Relaxed structures from a DFT study of Hf(NEtMe)4 adsorbed on bare β-Ga2O3(010)

They can include metastable forms and reference structures, such as a clean host or a free molecule. Learned potentials proposed many of the starting structures, and made any amorphous part.

A slab (12 C, 72 Ga, 32 H, 1 Hf, 4 N and 108 O atoms), relaxed in r2SCAN+rVV10 with the first 60 atoms held:
229
Lattice="14.7104 0 0 -4.4115 14.0154 0 0 0 32" pbc="T T F"
O 10.529 1.025 5.001
O 0.819 1.221 5.014
O 5.479 1.308 5.036
O 12.677 3.371 5.035
O 2.627 3.458 5.014
O 7.628 3.654 5
O -0.749 5.696 5.001
O 4.252 5.893 5.014
O 8.912 5.98 5.036
O 1.399 8.043 5.035
O 6.06 8.13 5.014
O 11.061 8.326 5
O 2.684 10.368 5.001
O 7.685 10.564 5.014
O -2.365 10.651 5.036
O 4.832 12.714 5.035
O 9.493 12.801 5.014
O -0.217 12.998 5
Ga 7.073 2.058 5.366
Ga -0.6 2.213 5.404
Ga 4.045 2.466 5.404
Ga 11.083 2.62 5.366
Ga 10.506 6.73 5.366
Ga 2.833 6.885 5.404
Ga 7.478 7.138 5.404
Ga -0.194 7.292 5.366
Ga -0.771 11.402 5.366
Ga 6.266 11.557 5.404
Ga 10.911 11.809 5.404
Ga 3.239 11.964 5.366
Ga 9.795 0.164 6.471
Ga 1.655 0.593 6.488
Ga 1.79 4.086 6.488
Ga 8.361 4.515 6.47
Ga -1.482 4.836 6.471
Ga 5.088 5.264 6.488
Ga 5.223 8.758 6.488
Ga 11.794 9.187 6.47
Ga 1.95 9.508 6.471
Ga 8.521 9.936 6.488
Ga 8.656 13.43 6.488
Ga 0.517 13.858 6.47
O 8.092 1.125 6.574
O 10.064 3.553 6.574
O 11.525 5.797 6.574
O -1.213 8.225 6.574
O 0.247 10.469 6.574
O 2.22 12.897 6.574
O 3.432 1.175 6.684
O 13.146 1.251 6.723
O 5.011 3.428 6.723
O 0.014 3.504 6.684
O 6.865 5.846 6.684
O 1.868 5.923 6.723
O 8.444 8.1 6.723
O 3.447 8.176 6.684
O 10.298 10.518 6.684
O 5.301 10.595 6.723
O -2.834 12.771 6.723
O 6.88 12.847 6.684
O 11.092 8.229 8.042
O 2.639 10.475 8.042
O 5.649 1.127 8.133
O 10.477 1.124 8.058
O 0.909 1.22 8.086
O 2.573 3.474 8.084
O 7.689 3.57 8.125
O 12.52 3.558 8.118
O -0.788 5.786 8.055
O 4.329 5.88 8.084
O 5.97 8.132 8.117
O 1.236 8.25 8.095
O -2.222 10.457 8.105
O 7.782 10.512 8.135
O 9.419 12.814 8.075
O -0.186 12.915 8.052
O 4.67 12.908 8.123
Ga 7.416 1.754 8.214
Ga 13.979 2.207 8.236
Ga 10.755 2.932 8.193
O 9.062 5.789 8.179
Ga 10.821 6.426 8.19
Ga 2.693 6.891 8.232
Ga 7.623 7.159 8.245
Ga -0.511 7.595 8.188
Ga -0.473 11.106 8.177
Ga 6.153 11.53 8.25
Ga -3.674 11.811 8.238
Ga 2.914 12.276 8.195
Ga 4.202 2.478 8.251
Ga 9.832 0.1 9.535
Ga -1.44 4.799 9.541
Ga 11.759 9.214 9.525
Ga 1.949 9.501 9.519
Ga 0.479 13.892 9.536
Ga 1.704 0.583 9.59
Ga 1.768 4.103 9.584
Ga 5.123 5.266 9.592
O 3.396 8.136 9.642
Ga 5.154 8.757 9.648
O 6.865 12.781 9.616
Ga 8.605 13.431 9.574
O 3.466 1.232 9.672
O 13.324 1.221 9.722
O 0.022 3.451 9.653
O 4.89 3.455 9.749
O 9.981 3.513 9.738
Ga 8.35 4.527 9.664
O 11.608 5.765 9.691
O 1.979 5.917 9.707
O 6.895 5.879 9.731
O -1.323 8.211 9.686
Ga 8.554 9.925 9.706
O 0.32 10.505 9.686
O 5.444 10.56 9.723
O 10.306 10.573 9.659
O -3.001 12.795 9.729
O 2.13 12.951 9.698
O 8.22 1.174 9.751
O 8.311 8.099 9.757
O 10.96 8.218 11.014
O 2.74 10.494 10.996
O 10.733 0.976 11.054
O 12.565 3.499 11.058
O -0.64 5.77 11.078
O 4.353 5.925 11.15
O 1.167 8.215 11.062
O -2.183 10.512 11.071
O 4.667 12.799 11.115
O -0.336 12.96 11.078
O 1.023 1.213 11.218
O 5.685 1.239 11.171
O 2.467 3.477 11.208
O 5.917 8.147 11.224
O 9.281 12.799 11.197
Ga -0.675 2.153 11.311
Ga 10.836 2.813 11.254
O 7.598 3.669 11.331
O 9.078 5.806 11.269
Ga 10.872 6.41 11.275
Ga 2.665 6.911 11.278
Ga 7.56 7.145 11.258
Ga -0.588 7.616 11.303
O 7.8 10.511 11.327
Ga -0.426 11.109 11.297
Ga 10.982 11.821 11.307
Ga 2.866 12.298 11.298
Ga 7.472 1.806 11.359
Ga 4.183 2.542 11.353
Ga 6.051 11.374 11.369
Ga -2.85 9.228 12.322
Ga 1.846 9.518 12.32
Ga 9.709 0.066 12.379
Ga 2.05 0.254 12.4
Ga 1.422 4.408 12.392
Ga 13.116 4.774 12.368
Ga 8.226 13.744 12.363
Ga 0.646 13.922 12.386
Ga 5.319 5.098 12.452
O 3.221 8.327 12.609
O 10.427 10.379 12.583
Ga 8.747 4.5 12.655
Ga 5.004 8.766 12.73
O 8.298 1.047 12.777
O 3.616 1.054 12.778
O 13.241 1.308 12.758
O 10.124 3.354 12.783
O 4.86 3.469 12.824
O -0.152 3.636 12.767
O 11.694 5.772 12.764
O 1.971 6.004 12.768
O 8.378 7.999 12.789
O -1.443 8.233 12.777
Ga 8.686 9.833 12.806
O 0.413 10.472 12.769
O 5.354 10.513 12.814
O -2.959 12.69 12.777
O 2.04 12.903 12.791
O 6.692 12.932 12.832
O 6.71 6.13 12.89
H 7.057 2.754 13.943
H 10.586 8.162 14.141
H 3.528 6.83 14.166
N 8.544 5.234 14.484
Hf 7.509 7.311 14.524
N 5.342 7.936 14.549
H 10.62 5.657 14.61
H 4.931 5.815 14.595
N 8.421 9.733 14.737
H 6.747 11.035 14.698
H 8.562 2.499 14.829
C 4.433 6.775 14.775
H 10.326 10.673 14.846
C 7.561 2.92 14.895
H 5.204 9.995 14.992
H 6.561 4.776 15.092
H 3.694 9.128 15.079
H 10.177 4.071 15.208
C 7.576 4.39 15.247
C 9.858 5.114 15.166
C 10.601 8.559 15.163
C 9.799 9.836 15.313
C 7.63 10.843 15.304
H 8.223 11.768 15.316
H 11.647 8.708 15.437
C 4.756 9.075 15.352
H 6.992 2.361 15.641
H 4.137 6.734 15.824
H 10.208 7.761 15.798
H 9.762 5.506 16.181
H 7.81 4.521 16.302
H 7.341 10.627 16.338
H 9.716 10.093 16.372
N 7.576 7.251 16.624
H 5.922 5.906 16.704
C 4.862 9.017 16.862
H 8.827 8.837 17.135
H 5.899 9 17.187
H 4.343 8.163 17.298
H 4.389 9.917 17.261
C 6.652 6.384 17.354
C 8.313 8.019 17.621
H 10.117 6.813 17.847
H 7.16 5.583 17.903
H 6.091 6.968 18.095
H 7.593 8.484 18.315
C 9.321 7.234 18.462
H 8.851 6.418 19.012
H 9.783 7.899 19.195

A slab (12 C, 72 Ga, 32 H, 1 Hf, 4 N and 108 O atoms), relaxed in r2SCAN+rVV10 with the first 60 atoms held:
229
Lattice="14.7104 0 0 -4.4115 14.0154 0 0 0 32" pbc="T T F"
O 10.529 1.025 5.001
O 0.819 1.221 5.014
O 5.479 1.308 5.036
O 12.677 3.371 5.035
O 2.627 3.458 5.014
O 7.628 3.654 5
O -0.749 5.696 5.001
O 4.252 5.893 5.014
O 8.912 5.98 5.036
O 1.399 8.043 5.035
O 6.06 8.13 5.014
O 11.061 8.326 5
O 2.684 10.368 5.001
O 7.685 10.564 5.014
O -2.365 10.651 5.036
O 4.832 12.714 5.035
O 9.493 12.801 5.014
O -0.217 12.998 5
Ga 7.073 2.058 5.366
Ga -0.6 2.213 5.404
Ga 4.045 2.466 5.404
Ga 11.083 2.62 5.366
Ga 10.506 6.73 5.366
Ga 2.833 6.885 5.404
Ga 7.478 7.138 5.404
Ga -0.194 7.292 5.366
Ga -0.771 11.402 5.366
Ga 6.266 11.557 5.404
Ga 10.911 11.809 5.404
Ga 3.239 11.964 5.366
Ga 9.795 0.164 6.471
Ga 1.655 0.593 6.488
Ga 1.79 4.086 6.488
Ga 8.361 4.515 6.47
Ga -1.482 4.836 6.471
Ga 5.088 5.264 6.488
Ga 5.223 8.758 6.488
Ga 11.794 9.187 6.47
Ga 1.95 9.508 6.471
Ga 8.521 9.936 6.488
Ga 8.656 13.43 6.488
Ga 0.517 13.858 6.47
O 8.092 1.125 6.574
O 10.064 3.553 6.574
O 11.525 5.797 6.574
O -1.213 8.225 6.574
O 0.247 10.469 6.574
O 2.22 12.897 6.574
O 3.432 1.175 6.684
O 13.146 1.251 6.723
O 5.011 3.428 6.723
O 0.014 3.504 6.684
O 6.865 5.846 6.684
O 1.868 5.923 6.723
O 8.444 8.1 6.723
O 3.447 8.176 6.684
O 10.298 10.518 6.684
O 5.301 10.595 6.723
O -2.834 12.771 6.723
O 6.88 12.847 6.684
O 10.495 1.122 8.043
O -0.178 12.898 8.043
O 5.638 1.102 8.097
O 0.912 1.21 8.13
O 2.553 3.468 8.076
O 7.665 3.566 8.052
O -0.801 5.783 8.109
O 9.068 5.796 8.116
O 4.303 5.879 8.08
O 5.969 8.133 8.088
O 1.232 8.229 8.13
O 11.12 8.226 8.058
O -2.201 10.464 8.125
O 2.657 10.45 8.053
O 7.759 10.55 8.078
O 4.69 12.91 8.104
O 9.393 12.854 8.145
Ga 7.386 1.758 8.185
Ga 4.185 2.457 8.23
Ga 10.763 2.925 8.193
O 12.527 3.551 8.181
Ga 10.832 6.421 8.186
Ga 2.676 6.877 8.244
Ga 7.609 7.147 8.236
Ga -0.534 7.601 8.214
Ga -0.447 11.097 8.193
Ga 6.143 11.555 8.239
Ga 2.94 12.259 8.177
Ga 13.967 2.177 8.252
Ga -3.686 11.842 8.259
Ga 9.825 0.136 9.525
Ga 8.31 4.558 9.538
Ga 11.768 9.254 9.534
Ga 1.985 9.478 9.539
Ga 0.513 13.868 9.523
Ga 1.748 4.088 9.57
Ga -1.458 4.82 9.632
Ga 5.111 5.248 9.574
O 6.855 5.901 9.646
Ga 5.181 8.768 9.595
Ga 8.578 9.938 9.579
O 10.318 10.581 9.615
Ga 1.715 0.596 9.68
O 8.196 1.147 9.685
O 3.477 1.221 9.656
O 4.901 3.434 9.701
O -0.02 3.462 9.714
O 9.97 3.592 9.69
O 11.613 5.816 9.719
O 1.983 5.899 9.738
O 3.417 8.117 9.678
O 8.267 8.133 9.724
O 0.341 10.43 9.694
O 5.469 10.572 9.732
O -2.987 12.807 9.747
O 6.872 12.79 9.661
O 2.141 12.867 9.68
Ga 8.631 13.415 9.739
O 13.29 1.228 9.776
O -1.33 8.174 9.756
O 10.617 1.14 11.008
O 10.887 8.363 11.042
O -0.273 12.887 11.005
O 5.706 1.141 11.065
O 2.52 3.439 11.132
O 7.514 3.593 11.081
O 9.024 5.861 11.052
O 2.799 10.417 11.077
O -2.176 10.552 11.12
O 4.637 12.865 11.058
O 4.413 5.88 11.196
Ga 10.758 6.534 11.223
O 1.201 8.136 11.15
O 5.863 8.142 11.226
O 7.9 10.574 11.203
O 0.968 1.216 11.269
Ga 7.458 1.744 11.3
Ga 14.019 2.175 11.27
Ga 4.212 2.443 11.271
Ga 10.689 2.942 11.278
O 12.5 3.486 11.28
O -0.712 5.672 11.29
Ga 2.712 6.841 11.328
Ga 7.568 7.217 11.32
Ga -0.387 11.081 11.296
Ga 6.192 11.559 11.305
Ga 2.884 12.267 11.293
Ga -0.572 7.534 11.363
Ga -3.568 11.982 11.403
O 9.387 12.852 11.369
Ga 9.714 0.13 12.317
Ga 0.618 13.861 12.335
Ga 1.539 4.316 12.383
Ga 8.475 4.589 12.368
Ga 5.472 4.956 12.371
Ga 4.838 9.11 12.406
Ga -2.789 9.246 12.373
Ga 1.825 9.454 12.388
Ga 8.959 9.649 12.381
Ga 12.85 4.83 12.599
O 6.729 13.005 12.553
O 3.669 1.044 12.654
O 11.486 5.99 12.737
Ga 1.887 0.589 12.79
O 8.315 1.132 12.775
O 0.078 3.357 12.789
O 4.912 3.365 12.751
O 9.897 3.598 12.773
O 7.038 5.734 12.767
O 1.997 5.935 12.794
O 8.371 8.06 12.762
O -1.403 8.233 12.815
O 3.27 8.312 12.773
O 10.53 10.422 12.792
O 0.418 10.454 12.792
O 5.43 10.689 12.78
O -2.843 12.855 12.83
O 2.049 12.896 12.769
O 13.286 1.275 12.917
Ga 8.489 13.439 12.894
H 3.004 3.035 13.648
H 11.02 1.02 14.231
N 1.533 1.651 14.479
Hf -0.627 2.258 14.467
C 2.324 2.919 14.503
N 13.063 4.295 14.513
H 0.075 5.572 14.464
H 1.701 3.811 14.659
H 11.14 5.124 14.697
H -1.451 6.411 14.738
H 10.099 11.672 14.688
H 11.185 3.393 14.793
N 8.598 13.153 14.77
H 8.454 11.025 14.888
H 6.566 12.538 14.948
C -0.891 5.499 14.975
H -2.642 12.805 14.981
C 11.697 4.293 15.138
C 9.138 11.852 15.16
C 11.075 0.654 15.263
H 3.191 0.759 15.421
H 3.008 2.925 15.354
C 7.257 13.278 15.373
C 2.113 0.833 15.608
H 10.06 0.686 15.664
H 11.672 1.384 15.822
C -2.883 13.475 15.805
H -3.963 13.528 15.895
H -0.711 5.476 16.049
H 9.26 11.796 16.251
H 0.528 3.815 16.421
H 7.352 13.032 16.44
H 1.988 1.422 16.52
N -0.644 2.052 16.516
C 11.644 4.387 16.651
H -2.48 13.056 16.73
H 13.408 0.13 16.919
H 10.597 4.325 16.954
H 12.028 5.338 17.024
H 12.18 3.573 17.132
C 0.091 3.131 17.157
C 13.756 0.998 17.474
H 0.923 2.745 17.764
H -0.531 3.754 17.812
H -0.021 0.695 17.975
H 11.754 1.574 18.113
C 12.732 1.362 18.546
H 13.04 2.231 19.131
H 12.618 0.525 19.238

A slab (72 Ga and 108 O atoms), relaxed in r2SCAN+rVV10 with the first 60 atoms held:
180
Lattice="14.7104 0 0 -4.4115 14.0154 0 0 0 25" pbc="T T F"
O 10.529 1.025 5.001
O 0.819 1.221 5.014
O 5.479 1.308 5.036
O 12.677 3.371 5.035
O 2.627 3.458 5.014
O 7.628 3.654 5
O -0.749 5.696 5.001
O 4.252 5.893 5.014
O 8.912 5.98 5.036
O 1.399 8.043 5.035
O 6.06 8.13 5.014
O 11.061 8.326 5
O 2.684 10.368 5.001
O 7.685 10.564 5.014
O -2.365 10.651 5.036
O 4.832 12.714 5.035
O 9.493 12.801 5.014
O -0.217 12.998 5
Ga 7.073 2.058 5.366
Ga -0.6 2.213 5.404
Ga 4.045 2.466 5.404
Ga 11.083 2.62 5.366
Ga 10.506 6.73 5.366
Ga 2.833 6.885 5.404
Ga 7.478 7.138 5.404
Ga -0.194 7.292 5.366
Ga -0.771 11.402 5.366
Ga 6.266 11.557 5.404
Ga 10.911 11.809 5.404
Ga 3.239 11.964 5.366
Ga 9.795 0.164 6.471
Ga 1.655 0.593 6.488
Ga 1.79 4.086 6.488
Ga 8.361 4.515 6.47
Ga -1.482 4.836 6.471
Ga 5.088 5.264 6.488
Ga 5.223 8.758 6.488
Ga 11.794 9.187 6.47
Ga 1.95 9.508 6.471
Ga 8.521 9.936 6.488
Ga 8.656 13.43 6.488
Ga 0.517 13.858 6.47
O 8.092 1.125 6.574
O 10.064 3.553 6.574
O 11.525 5.797 6.574
O -1.213 8.225 6.574
O 0.247 10.469 6.574
O 2.22 12.897 6.574
O 3.432 1.175 6.684
O 13.146 1.251 6.723
O 5.011 3.428 6.723
O 0.014 3.504 6.684
O 6.865 5.846 6.684
O 1.868 5.923 6.723
O 8.444 8.1 6.723
O 3.447 8.176 6.684
O 10.298 10.518 6.684
O 5.301 10.595 6.723
O -2.834 12.771 6.723
O 6.88 12.847 6.684
O 5.635 1.116 8.127
O 10.489 1.116 8.061
O 0.897 1.21 8.09
O 2.549 3.468 8.09
O 7.668 3.562 8.061
O 12.521 3.562 8.126
O -0.789 5.788 8.061
O 9.068 5.788 8.127
O 4.33 5.882 8.09
O 5.982 8.14 8.09
O 1.244 8.235 8.126
O 11.101 8.234 8.06
O -2.209 10.46 8.127
O 2.644 10.46 8.061
O 7.763 10.554 8.09
O 9.415 12.812 8.09
O -0.176 12.906 8.061
O 4.676 12.906 8.127
Ga 7.394 1.754 8.194
Ga 13.972 2.206 8.245
Ga 4.184 2.472 8.244
Ga 10.762 2.925 8.194
Ga 10.827 6.426 8.194
Ga 2.694 6.878 8.244
Ga 7.617 7.145 8.244
Ga -0.516 7.597 8.194
Ga -0.45 11.098 8.195
Ga 6.127 11.549 8.245
Ga -3.66 11.816 8.244
Ga 2.918 12.268 8.194
Ga 9.823 0.137 9.554
Ga 1.69 0.588 9.603
Ga 1.756 4.09 9.603
Ga 8.333 4.542 9.554
Ga -1.455 4.809 9.554
Ga 5.123 5.26 9.603
Ga 5.189 8.762 9.603
Ga 11.766 9.213 9.554
Ga 1.978 9.481 9.554
Ga 8.556 9.932 9.603
Ga 8.622 13.433 9.603
Ga 0.489 13.885 9.554
O 8.188 1.133 9.707
O 3.449 1.226 9.671
O 13.307 1.226 9.737
O -0.003 3.452 9.671
O 4.849 3.452 9.737
O 9.968 3.546 9.707
O 11.62 5.804 9.707
O 2.029 5.899 9.737
O 6.882 5.898 9.672
O 3.43 8.124 9.671
O 8.282 8.123 9.737
O -1.309 8.218 9.708
O 0.343 10.476 9.708
O 5.462 10.57 9.737
O 10.315 10.57 9.671
O -2.996 12.795 9.737
O 6.862 12.795 9.672
O 2.124 12.889 9.708
O 10.65 1.092 11.075
O 5.652 1.166 11.113
O 12.504 3.511 11.113
O 7.505 3.586 11.075
O -0.628 5.764 11.076
O 9.085 5.838 11.113
O 1.226 8.183 11.114
O 10.939 8.258 11.075
O 2.805 10.436 11.076
O -2.192 10.51 11.114
O -0.339 12.93 11.076
O 4.659 12.855 11.114
O 0.993 1.216 11.224
O 2.452 3.462 11.224
O 4.426 5.888 11.224
O 5.885 8.133 11.224
O 7.859 10.56 11.224
O 9.318 12.805 11.224
Ga 7.429 1.75 11.309
Ga 14 2.179 11.327
Ga 4.155 2.498 11.327
Ga 10.727 2.928 11.309
Ga 10.861 6.422 11.309
Ga 2.723 6.851 11.327
Ga 7.588 7.17 11.326
Ga -0.55 7.6 11.31
Ga -0.416 11.093 11.31
Ga 6.156 11.523 11.327
Ga -3.689 11.842 11.327
Ga 2.883 12.272 11.31
Ga 9.683 0.13 12.394
Ga 2.013 0.282 12.43
Ga 1.432 4.396 12.43
Ga 8.472 4.548 12.393
Ga 13.116 4.802 12.393
Ga 5.446 4.954 12.43
Ga 4.867 9.067 12.431
Ga -2.806 9.219 12.394
Ga 1.839 9.474 12.394
Ga 8.877 9.626 12.43
Ga 8.299 13.739 12.43
Ga 0.628 13.891 12.394
O 3.605 1.033 12.763
O 8.265 1.122 12.783
O 13.265 1.319 12.796
O 4.891 3.358 12.795
O -0.16 3.645 12.763
O 9.89 3.555 12.783
O 7.038 5.704 12.764
O 11.697 5.793 12.783
O 1.987 5.991 12.796
O 8.324 8.029 12.795
O -1.388 8.227 12.784
O 3.273 8.317 12.763
O 10.47 10.376 12.763
O 0.42 10.465 12.784
O 5.422 10.662 12.797
O -2.955 12.702 12.796
O 2.046 12.899 12.784
O 6.706 12.989 12.763

The free adsorbate (12 C, 32 H, 1 Hf and 4 N atoms), relaxed in r2SCAN+rVV10:
49
pbc="F F F"
Hf -0.02 0.213 -0.308
C 0.148 -3.978 -0.709
C 1.023 -2.769 -0.388
N 0.63 -1.554 -1.076
C 0.882 -1.583 -2.504
H -0.895 -3.767 -0.464
H 0.201 -4.244 -1.765
H 0.47 -4.849 -0.133
H 2.073 -3.01 -0.628
H 0.99 -2.578 0.689
H 0.68 -0.6 -2.947
H 1.932 -1.829 -2.728
H 0.253 -2.308 -3.038
C 1.644 0.232 3.622
C 0.653 0.966 2.721
N 0.017 0.125 1.727
C -0.85 -0.894 2.289
H 2.413 -0.264 3.025
H 1.149 -0.526 4.23
H 2.134 0.932 4.302
H -0.114 1.445 3.354
H 1.172 1.775 2.198
H -0.303 -1.671 2.839
H -1.405 -1.405 1.49
H -1.597 -0.464 2.974
C 3.181 0.707 -0.294
C 2.519 1.925 -0.915
N 1.072 1.826 -0.95
C 0.491 3.011 -1.552
H 2.98 -0.195 -0.875
H 2.82 0.539 0.726
H 4.262 0.842 -0.241
H 2.813 2.826 -0.35
H 2.914 2.073 -1.935
H -0.597 2.936 -1.588
H 0.847 3.157 -2.584
H 0.752 3.92 -0.99
C -3.837 1.097 0.61
C -2.675 1.565 -0.262
N -1.939 0.497 -0.921
C -2.709 -0.219 -1.914
H -4.309 1.946 1.109
H -3.484 0.4 1.372
H -4.604 0.595 0.018
H -1.975 2.132 0.368
H -3.05 2.279 -1.014
H -3.137 0.468 -2.66
H -3.542 -0.791 -1.483
H -2.071 -0.93 -2.442
